Relaxed structures: GaP/In0.3125Ga0.6875P on AlP0.9375Sb0.0625(001)

Each layer is strained to the substrate's lattice, and an alloy is one quasirandom cell.

A superlattice of the two layers (Ga39In9P48), relaxed in r2SCAN:
96
Lattice="7.7881 0 0 0 7.7881 0 0 0 33.0511" pbc="T T T"
Ga 0.025 7.771 0.644
Ga 0.026 3.91 0.69
Ga 3.872 3.91 0.703
Ga 3.872 7.771 0.69
P 5.846 3.896 2.004
P 1.938 7.77 2.033
P 5.853 7.786 1.985
P 1.946 3.913 2.054
Ga 5.847 1.943 3.337
Ga 5.847 5.846 3.342
Ga 1.945 1.944 3.356
Ga 1.944 5.847 3.388
P 3.901 1.945 4.683
P 7.785 1.947 4.689
P 3.906 5.845 4.696
P 7.779 5.843 4.701
Ga 3.9 0.004 6.028
Ga 7.784 0.004 6.028
Ga 3.9 3.893 6.029
Ga 7.784 3.893 6.029
P 1.946 0.001 7.359
P 5.843 0.003 7.366
P 1.945 3.895 7.365
P 5.844 3.894 7.371
Ga 1.942 1.944 8.701
Ga 5.845 1.944 8.701
Ga 1.943 5.846 8.702
Ga 5.845 5.846 8.703
P 3.896 1.945 10.025
P 7.785 1.938 10.046
P 3.895 5.846 10.031
P 7.786 5.853 10.051
Ga 3.897 0.005 11.366
Ga 7.783 0.005 11.412
Ga 3.898 3.891 11.353
Ga 7.782 3.891 11.366
P 1.972 0.01 12.722
P 5.813 0.004 12.743
P 1.952 3.886 12.678
P 5.833 3.893 12.7
Ga 1.968 5.821 14.013
Ga 1.969 1.97 14.053
Ga 5.816 1.97 14.068
Ga 5.816 5.822 14.061
P 0.006 1.95 15.341
P 0.022 5.838 15.306
P 3.884 2.046 15.443
P 3.865 5.75 15.408
In 0.03 3.91 16.887
Ga 3.863 3.916 16.887
In 0.038 7.772 16.881
In 3.861 7.777 16.886
P 5.745 3.983 18.284
P 2.038 3.892 18.407
P 5.845 7.694 18.377
P 1.948 0.006 18.502
Ga 5.823 5.817 19.737
Ga 1.967 1.967 19.805
In 5.83 1.967 19.768
Ga 1.963 5.823 19.79
P 3.918 5.836 21.121
P 7.761 5.821 21.099
P 3.814 1.948 21.24
P 0.086 1.957 21.218
Ga 3.9 3.926 22.503
Ga 7.78 3.924 22.502
Ga 3.899 7.752 22.502
Ga 7.779 7.751 22.502
P 1.948 3.994 23.793
P 1.957 7.68 23.813
P 5.823 -0.001 23.883
P 5.837 3.893 23.861
In 1.965 1.956 25.236
Ga 5.817 1.964 25.24
Ga 1.965 5.821 25.221
Ga 5.822 5.824 25.227
P 0.013 5.838 26.506
P 7.687 1.941 26.629
P 3.879 5.752 26.598
P 3.988 2.042 26.72
In 0.006 3.932 28.121
Ga 3.896 3.936 28.113
In 0.008 7.741 28.125
In 3.893 7.751 28.12
P 5.745 4.017 29.549
P 2.046 3.897 29.601
P 1.953 0.003 29.705
P 5.843 7.668 29.655
Ga 1.973 1.972 31
In 5.827 1.975 30.993
Ga 1.97 5.82 30.995
Ga 5.82 5.815 31.041
P 0.013 5.814 32.343
P 0.099 1.971 32.415
P 3.883 5.834 32.387
P 3.804 1.953 32.457
